Monoclinic SbSO3F from first principles

This crystal was built from BiSO3F (P21/m; itself a constructed crystal) by replacing Bi by Sb.

How was it computed?
We optimised the atoms and lattice with plane-wave PBEsol in our DFT code, keeping the symmetry. We then ran G0W0@HSE06 (VASP) on the result. For comparison we relaxed it with the hybrid r2SCANh+SOC (our DFT code).

Computing times, on virtual CPUs of a shared AMD EPYC server
Method | k-points | One run
PBEsol (our DFT code) | 5×4×4 | 46 s on 1 CPU
r2SCAN (VASP) | 5×4×4 | not given
HSE06 (our DFT code) | 4×3×3 | 65 s on 1 CPU
r2SCANh+SOC (our DFT code) | 4×3×3 | 87 s on 8 CPUs
r2SCANh (VASP) | 3×2×2 | not given
G0W0@HSE06 (VASP) | 3×2×2 | not given
evGW@r2SCAN (VASP) | 3×2×2 | not given
G0W0+BSE (VASP) | 5×3×3 | not given
One run is the wall time to compute the 12-atom cell from scratch, at fixed geometry with those k-points, plus any analysis of its bands, orbitals and charges, which differs between methods. Semilocal runs correct the energies, forces and stresses of HSE06 (our DFT code) and r2SCANh+SOC (our DFT code) for a coarse k-mesh, and a single run's time leaves them out. The time of a method with +BSE in its name includes its semilocal bands and screening, but not the run whose gap it borrows.

The G0W0@HSE06 k-mesh misses a band edge, which was reached by a step of 0.50 eV along the PBEsol bands. The formation energy's elemental references include the S8 molecule. r2SCANh is a global hybrid on r2SCAN.

Where are the atoms?
Monoclinic, P21/m (No. 11), with a = 4.685 Å, b = 6.810 Å, c = 6.422 Å, β = 94.4°
O 2e (0.128, 1/4, 0.511), 4f (0.953, 0.078, 0.193)
F 2e (0.312, 3/4, 0.207)
S 2e (0.875, 1/4, 0.336)
Sb 2e (0.106, 1/4, 0.834)

What does the calculation predict?
Property | Method and value
Band gap (eV) | PBEsol gives 3.41, G0W0@HSE06 gives 6.15, r2SCANh+SOC gives 4.92
Formation energy (eV/atom) | PBEsol gives −1.457
Volume per atom (Å³) | PBEsol gives 17.02, r2SCANh+SOC gives 16.70
Harmonic-mean electron mass (m_e) | PBEsol gives 0.922

In PBEsol the gap is indirect; the conduction edge is mainly Sb p. evGW@r2SCAN tends to overestimate gaps. The self-consistent evGW@r2SCAN in the program VASP gives a band gap of 6.40 eV. Local-orbital LDA in the program CP2K disagrees on the harmonic-mean electron mass, giving 1.186 m_e. The hybrid HSE06 in our DFT code disagrees on the harmonic-mean electron mass, giving 1.160 m_e. Local-orbital LDA in the program SIESTA has no result, as it relaxes the crystal to another structure. Excitons were added by the Bethe-Salpeter equation (G0W0+BSE, in VASP), on PBEsol bands moved rigidly to the gap of G0W0@HSE06. The equation's k-mesh and limited bands can put its refractive index 5% off, or 10% near the absorption edge. Too narrow a borrowed gap puts the excitons too low by as much, and an index too high. In G0W0+BSE, the mean refractive index at 589 nm is 1.88.

What is known of its stability?
At 0 K, PBEsol finds almost no stiffness against one strain.